Relaxed structures from a DFT study of HfCl4 adsorbed on hydroxylated anatase TiO2(001), with 4.7 terminal OH per nm²

They can include metastable forms and reference structures, such as a clean host or a free molecule. Learned potentials proposed many of the starting structures, and made any amorphous part.

A slab (Cl4H12HfO78Ti36), relaxed in r2SCAN+rVV10 with the first 63 atoms held:
131
Lattice="11.3252 0 0 0 11.3252 0 0 0 33" pbc="T T F"
H 8.209 0.358 5
H 1.219 0.565 5.51
H 5.074 3.08 5.616
O 7.602 0.597 5.709
H 11.316 2.146 5.725
O 0.296 0.587 5.818
O 3.492 0.589 5.821
H 3.692 1.567 5.768
H 7.426 2.144 5.76
O 11.254 3.138 5.788
O 4.137 3.077 5.883
O 7.269 3.125 5.881
O 0.017 5.879 6.621
O 3.733 5.895 6.627
O 7.56 5.909 6.598
O 11.28 9.149 6.622
O 3.805 9.166 6.598
O 7.571 9.197 6.658
Ti 11.31 4.165 7.205
Ti 3.755 10.856 7.22
Ti 7.536 10.867 7.233
Ti 3.772 4.221 7.28
Ti 7.527 4.213 7.252
Ti 11.322 10.812 7.269
Ti -0.001 7.499 7.414
Ti 3.772 7.538 7.405
Ti 7.549 7.511 7.417
O 9.453 11.131 7.65
O 5.666 11.151 7.643
O 1.909 3.917 7.657
O 9.411 4.004 7.693
O 5.644 4.198 7.778
O 5.663 7.532 7.775
O 9.434 7.519 7.785
O 1.884 7.566 7.78
O 1.871 10.9 7.752
O 3.765 3.738 9.233
O 7.541 3.722 9.218
O 11.323 3.737 9.187
O 7.551 11.246 9.197
O 11.315 11.25 9.237
O 3.781 11.277 9.204
O 3.774 7.502 9.328
O 7.546 7.479 9.333
O 11.324 7.494 9.337
Ti 1.874 3.714 9.639
Ti 9.431 3.734 9.633
Ti 5.655 11.305 9.639
Ti 9.438 11.298 9.65
Ti 5.659 3.75 9.663
Ti 1.887 7.501 9.727
Ti 5.658 7.518 9.728
Ti 9.437 7.51 9.728
Ti 1.89 11.271 9.658
O 1.877 1.839 10.058
O 5.665 1.846 10.059
O 9.434 1.844 10.06
O 1.883 5.615 10.093
O 5.657 5.631 10.125
O 9.435 5.617 10.103
O 1.894 9.389 10.119
O 5.66 9.404 10.093
O 9.427 9.398 10.096
O 9.457 3.729 11.649
O 5.677 11.289 11.637
O 9.393 11.293 11.635
O 1.907 3.729 11.651
O 5.574 3.739 11.677
O 1.875 7.502 11.69
O 5.635 7.519 11.693
O 9.455 7.502 11.699
O 1.894 11.284 11.656
Ti 1.958 1.85 12.053
Ti 5.662 1.853 12.099
Ti 9.309 1.854 12.071
Ti 1.889 5.602 12.077
Ti 5.602 5.609 12.105
Ti 9.445 5.59 12.087
Ti 1.855 9.405 12.056
Ti 5.701 9.423 12.061
Ti 9.446 9.417 12.059
O 11.323 1.796 12.407
O 7.511 1.889 12.433
O 3.767 1.765 12.498
O 0.017 5.628 12.511
O 7.526 5.589 12.492
O 3.732 5.68 12.549
O 3.771 9.442 12.458
O 7.563 9.374 12.455
O 0.005 9.45 12.466
O 5.635 1.757 14.047
O 9.403 1.829 14.024
O 1.888 1.902 14.036
O 9.449 5.536 14.035
O 1.858 9.303 14.026
O 5.667 9.372 14.029
O 9.469 9.461 14.002
O 1.86 5.695 14.125
O 5.609 5.708 14.08
Ti 0.007 1.743 14.224
Ti 3.794 9.42 14.335
Ti 7.545 5.72 14.401
Ti 7.598 9.334 14.407
Ti 0.026 9.549 14.442
Ti 3.779 1.487 14.53
Ti 0.021 5.732 14.483
Ti 7.518 1.618 14.624
Ti 3.776 6.034 14.554
O 7.559 7.509 14.679
O 7.496 11.181 14.748
O 0.013 11.32 14.774
O 11.128 3.638 14.902
O 7.448 3.838 14.942
H 10.162 3.66 15.021
O 10.998 7.528 14.963
O 3.759 7.702 15.089
O 3.712 11.082 15.054
H 7.398 3.716 15.903
O 3.774 2.457 15.994
O 3.767 5.056 16.122
H 3.788 3.435 16.152
O 7.635 1.86 16.447
O 11.305 5.709 16.508
Hf 10.233 7.447 16.919
Cl 8.459 9.235 16.907
Cl 0.519 9.376 16.923
H 7.661 1.068 16.994
H 11.241 4.874 16.984
H 3.65 5.5 16.968
Cl 8.287 5.867 16.994
Cl 10.687 7.207 19.205

A slab (Cl4H12HfO78Ti36), relaxed in r2SCAN+rVV10 with the first 63 atoms held:
131
Lattice="11.3252 0 0 0 11.3252 0 0 0 33" pbc="T T F"
H 8.209 0.358 5
H 1.219 0.565 5.51
H 5.074 3.08 5.616
O 7.602 0.597 5.709
H 11.316 2.146 5.725
O 0.296 0.587 5.818
O 3.492 0.589 5.821
H 3.692 1.567 5.768
H 7.426 2.144 5.76
O 11.254 3.138 5.788
O 4.137 3.077 5.883
O 7.269 3.125 5.881
O 0.017 5.879 6.621
O 3.733 5.895 6.627
O 7.56 5.909 6.598
O 11.28 9.149 6.622
O 3.805 9.166 6.598
O 7.571 9.197 6.658
Ti 11.31 4.165 7.205
Ti 3.755 10.856 7.22
Ti 7.536 10.867 7.233
Ti 3.772 4.221 7.28
Ti 7.527 4.213 7.252
Ti 11.322 10.812 7.269
Ti -0.001 7.499 7.414
Ti 3.772 7.538 7.405
Ti 7.549 7.511 7.417
O 9.453 11.131 7.65
O 5.666 11.151 7.643
O 1.909 3.917 7.657
O 9.411 4.004 7.693
O 5.644 4.198 7.778
O 5.663 7.532 7.775
O 9.434 7.519 7.785
O 1.884 7.566 7.78
O 1.871 10.9 7.752
O 3.765 3.738 9.233
O 7.541 3.722 9.218
O 11.323 3.737 9.187
O 7.551 11.246 9.197
O 11.315 11.25 9.237
O 3.781 11.277 9.204
O 3.774 7.502 9.328
O 7.546 7.479 9.333
O 11.324 7.494 9.337
Ti 1.874 3.714 9.639
Ti 9.431 3.734 9.633
Ti 5.655 11.305 9.639
Ti 9.438 11.298 9.65
Ti 5.659 3.75 9.663
Ti 1.887 7.501 9.727
Ti 5.658 7.518 9.728
Ti 9.437 7.51 9.728
Ti 1.89 11.271 9.658
O 1.877 1.839 10.058
O 5.665 1.846 10.059
O 9.434 1.844 10.06
O 1.883 5.615 10.093
O 5.657 5.631 10.125
O 9.435 5.617 10.103
O 1.894 9.389 10.119
O 5.66 9.404 10.093
O 9.427 9.398 10.096
O 5.63 11.301 11.636
O 9.432 11.291 11.639
O 1.863 3.717 11.659
O 5.685 3.724 11.669
O 9.422 3.72 11.673
O 1.864 7.499 11.688
O 5.673 7.515 11.698
O 9.436 7.514 11.688
O 1.919 11.292 11.662
Ti 1.874 1.846 12.102
Ti 5.678 1.847 12.089
Ti 9.434 1.852 12.093
Ti 1.799 5.602 12.071
Ti 5.735 5.603 12.071
Ti 9.428 5.599 12.096
Ti 1.941 9.408 12.073
Ti 5.601 9.42 12.06
Ti 9.437 9.412 12.058
O 3.777 5.642 12.422
O 3.778 1.841 12.535
O 7.546 1.784 12.523
O 11.322 1.787 12.517
O 7.554 5.647 12.517
O 11.298 5.625 12.501
O 0.008 9.397 12.461
O 3.772 9.352 12.519
O 7.535 9.396 12.45
O 1.865 5.725 14.022
O 9.43 5.779 14.045
O 1.914 9.419 13.999
O 9.43 9.44 14.009
O 5.632 9.496 13.978
O 1.881 1.828 14.09
O 5.666 1.826 14.078
O 9.433 1.773 14.07
O 5.664 5.59 14.063
Ti 3.793 5.744 14.25
Ti 7.522 9.396 14.342
Ti 0.026 9.392 14.359
Ti 7.561 1.472 14.535
Ti 11.305 1.465 14.522
Ti 3.796 1.735 14.498
Ti 7.563 5.992 14.541
Ti 11.304 6.013 14.526
Ti 3.78 9.265 14.583
O 3.806 7.49 14.823
O 3.552 3.875 14.91
O 7.504 7.723 15.035
O 7.562 11.134 15.048
H 2.61 3.853 15.142
O 11.306 7.729 15.07
O 0.009 11.123 15.053
O 3.698 11.294 15.077
O 0.016 4.998 15.952
O 7.582 5.015 15.994
O 7.541 2.426 16.115
O 11.309 2.443 16.075
H 11.267 4.015 16.115
H 7.592 4.036 16.162
O 4.052 1.885 16.473
Cl 2.216 9.315 16.841
Cl 5.29 9.456 16.773
H 0.403 2.024 16.854
H 7.532 1.973 16.965
H 4.141 2.711 16.955
Hf 3.654 11.319 17.213
Cl 1.678 0.913 18.241
Cl 5.041 0.477 19.061

A slab (Cl4H12HfO78Ti36), relaxed in r2SCAN+rVV10 with the first 63 atoms held:
131
Lattice="11.3252 0 0 0 11.3252 0 0 0 33" pbc="T T F"
H 8.209 0.358 5
H 1.219 0.565 5.51
H 5.074 3.08 5.616
O 7.602 0.597 5.709
H 11.316 2.146 5.725
O 0.296 0.587 5.818
O 3.492 0.589 5.821
H 3.692 1.567 5.768
H 7.426 2.144 5.76
O 11.254 3.138 5.788
O 4.137 3.077 5.883
O 7.269 3.125 5.881
O 0.017 5.879 6.621
O 3.733 5.895 6.627
O 7.56 5.909 6.598
O 11.28 9.149 6.622
O 3.805 9.166 6.598
O 7.571 9.197 6.658
Ti 11.31 4.165 7.205
Ti 3.755 10.856 7.22
Ti 7.536 10.867 7.233
Ti 3.772 4.221 7.28
Ti 7.527 4.213 7.252
Ti 11.322 10.812 7.269
Ti -0.001 7.499 7.414
Ti 3.772 7.538 7.405
Ti 7.549 7.511 7.417
O 9.453 11.131 7.65
O 5.666 11.151 7.643
O 1.909 3.917 7.657
O 9.411 4.004 7.693
O 5.644 4.198 7.778
O 5.663 7.532 7.775
O 9.434 7.519 7.785
O 1.884 7.566 7.78
O 1.871 10.9 7.752
O 3.765 3.738 9.233
O 7.541 3.722 9.218
O 11.323 3.737 9.187
O 7.551 11.246 9.197
O 11.315 11.25 9.237
O 3.781 11.277 9.204
O 3.774 7.502 9.328
O 7.546 7.479 9.333
O 11.324 7.494 9.337
Ti 1.874 3.714 9.639
Ti 9.431 3.734 9.633
Ti 5.655 11.305 9.639
Ti 9.438 11.298 9.65
Ti 5.659 3.75 9.663
Ti 1.887 7.501 9.727
Ti 5.658 7.518 9.728
Ti 9.437 7.51 9.728
Ti 1.89 11.271 9.658
O 1.877 1.839 10.058
O 5.665 1.846 10.059
O 9.434 1.844 10.06
O 1.883 5.615 10.093
O 5.657 5.631 10.125
O 9.435 5.617 10.103
O 1.894 9.389 10.119
O 5.66 9.404 10.093
O 9.427 9.398 10.096
O 1.897 11.291 11.641
O 5.638 11.284 11.591
O 9.44 11.301 11.639
O 1.883 3.726 11.666
O 5.654 3.729 11.69
O 9.434 3.734 11.678
O 1.878 7.501 11.704
O 5.673 7.519 11.708
O 9.413 7.521 11.678
Ti 1.886 9.406 12.042
Ti 5.653 9.409 12.034
Ti 9.425 9.42 12.028
Ti 1.895 1.845 12.091
Ti 5.65 1.822 12.068
Ti 9.446 1.872 12.094
Ti 1.882 5.585 12.124
Ti 5.656 5.582 12.136
Ti 9.422 5.612 12.11
O 3.771 9.432 12.434
O 11.313 9.444 12.426
O 7.543 9.483 12.439
O 0.001 1.837 12.524
O 7.554 1.836 12.496
O 3.774 1.869 12.509
O 11.32 5.627 12.535
O 7.53 5.62 12.569
O 3.773 5.66 12.574
O 5.663 1.326 13.928
O 1.905 1.59 14.035
O 9.431 5.936 14.021
O 9.429 9.334 13.987
O 1.882 9.458 13.982
O 5.65 9.457 13.986
O 9.424 1.713 14.078
O 1.867 5.673 14.108
O 5.658 5.652 14.159
Ti 7.544 9.433 14.349
Ti 11.312 9.419 14.332
Ti 7.54 1.426 14.434
Ti 3.768 9.421 14.354
Ti 0.022 1.43 14.491
Ti 3.799 1.386 14.477
Ti 11.314 6.048 14.508
Ti 3.771 6.01 14.56
Ti 7.55 6.029 14.551
O 0.134 7.727 15
O 7.413 7.714 15
O 3.748 7.7 15.053
O 7.603 11.077 15.117
O 11.27 11.076 15.099
O 3.743 11.028 15.167
O 7.073 2.743 15.618
O 4.088 2.547 15.772
O 0.142 2.568 15.883
H 6.133 2.737 15.889
H 3.857 3.495 16.013
H 11.283 4.142 16.031
H 7.699 4.152 16.099
O 3.688 5.031 16.124
O 7.966 5.117 16.139
O 10.99 5.1 16.074
H 10.824 2.466 16.645
H 3.266 5.34 16.935
Cl 9.466 7.724 17.276
Cl 9.365 2.923 17.848
Hf 9.482 5.404 17.825
Cl 0.071 5.457 19.182
Cl 7.768 5.536 19.399

A slab (Cl4H12HfO78Ti36), relaxed in r2SCAN+rVV10 with the first 63 atoms held:
131
Lattice="11.3252 0 0 0 11.3252 0 0 0 33" pbc="T T F"
H 8.209 0.358 5
H 1.219 0.565 5.51
H 5.074 3.08 5.616
O 7.602 0.597 5.709
H 11.316 2.146 5.725
O 0.296 0.587 5.818
O 3.492 0.589 5.821
H 3.692 1.567 5.768
H 7.426 2.144 5.76
O 11.254 3.138 5.788
O 4.137 3.077 5.883
O 7.269 3.125 5.881
O 0.017 5.879 6.621
O 3.733 5.895 6.627
O 7.56 5.909 6.598
O 11.28 9.149 6.622
O 3.805 9.166 6.598
O 7.571 9.197 6.658
Ti 11.31 4.165 7.205
Ti 3.755 10.856 7.22
Ti 7.536 10.867 7.233
Ti 3.772 4.221 7.28
Ti 7.527 4.213 7.252
Ti 11.322 10.812 7.269
Ti -0.001 7.499 7.414
Ti 3.772 7.538 7.405
Ti 7.549 7.511 7.417
O 9.453 11.131 7.65
O 5.666 11.151 7.643
O 1.909 3.917 7.657
O 9.411 4.004 7.693
O 5.644 4.198 7.778
O 5.663 7.532 7.775
O 9.434 7.519 7.785
O 1.884 7.566 7.78
O 1.871 10.9 7.752
O 3.765 3.738 9.233
O 7.541 3.722 9.218
O 11.323 3.737 9.187
O 7.551 11.246 9.197
O 11.315 11.25 9.237
O 3.781 11.277 9.204
O 3.774 7.502 9.328
O 7.546 7.479 9.333
O 11.324 7.494 9.337
Ti 1.874 3.714 9.639
Ti 9.431 3.734 9.633
Ti 5.655 11.305 9.639
Ti 9.438 11.298 9.65
Ti 5.659 3.75 9.663
Ti 1.887 7.501 9.727
Ti 5.658 7.518 9.728
Ti 9.437 7.51 9.728
Ti 1.89 11.271 9.658
O 1.877 1.839 10.058
O 5.665 1.846 10.059
O 9.434 1.844 10.06
O 1.883 5.615 10.093
O 5.657 5.631 10.125
O 9.435 5.617 10.103
O 1.894 9.389 10.119
O 5.66 9.404 10.093
O 9.427 9.398 10.096
O 5.66 11.291 11.63
O 9.437 11.284 11.644
O 1.847 3.717 11.652
O 5.703 3.722 11.668
O 9.424 3.728 11.669
O 1.927 7.508 11.693
O 5.617 7.519 11.708
O 9.432 7.514 11.682
O 1.886 11.284 11.654
Ti 9.434 9.409 12.045
Ti 1.856 1.859 12.067
Ti 5.697 1.855 12.066
Ti 9.435 1.869 12.077
Ti 1.855 5.602 12.094
Ti 5.685 5.596 12.107
Ti 9.43 5.607 12.115
Ti 1.935 9.411 12.063
Ti 5.611 9.42 12.056
O 0.021 9.36 12.448
O 7.523 9.369 12.442
O 3.773 1.816 12.452
O 7.556 1.79 12.489
O 11.318 1.796 12.493
O 3.776 5.529 12.493
O 11.31 5.628 12.511
O 7.543 5.65 12.541
O 3.772 9.432 12.516
O 1.894 1.817 14.047
O 5.658 1.794 14.035
O 9.436 1.836 14.048
O 1.878 5.81 14.008
O 9.432 9.385 13.986
O 5.629 9.512 14.042
O 5.65 5.625 14.09
O 9.441 5.834 14.056
O 1.919 9.478 14.058
Ti 0.009 9.395 14.337
Ti 7.533 9.39 14.333
Ti 3.776 1.544 14.377
Ti 3.785 5.865 14.414
Ti 7.574 1.484 14.499
Ti 11.298 1.49 14.494
Ti 11.323 6.045 14.52
Ti 3.774 9.354 14.536
Ti 7.555 6.013 14.554
O 3.811 7.583 14.833
O 7.619 11.131 14.979
O 11.261 11.137 14.976
O 7.484 7.746 15.082
O 0.026 7.76 15.103
O 3.774 11.266 15.107
O 3.476 4.704 15.863
O 0.113 5.012 15.938
O 11.32 2.461 16.05
O 7.604 5.016 15.983
O 7.527 2.443 16.056
H 0.011 4.029 16.092
H 7.588 4.033 16.146
O 3.829 2.226 16.172
H 2.57 4.812 16.197
H 3.775 3.234 16.275
H 0.338 1.979 16.826
H 7.182 1.956 16.829
Cl 3.747 9.29 17.062
Hf 3.794 0.521 17.346
Cl 6.143 0.112 17.643
Cl 1.428 0.193 17.64
Cl 3.809 1.806 19.303
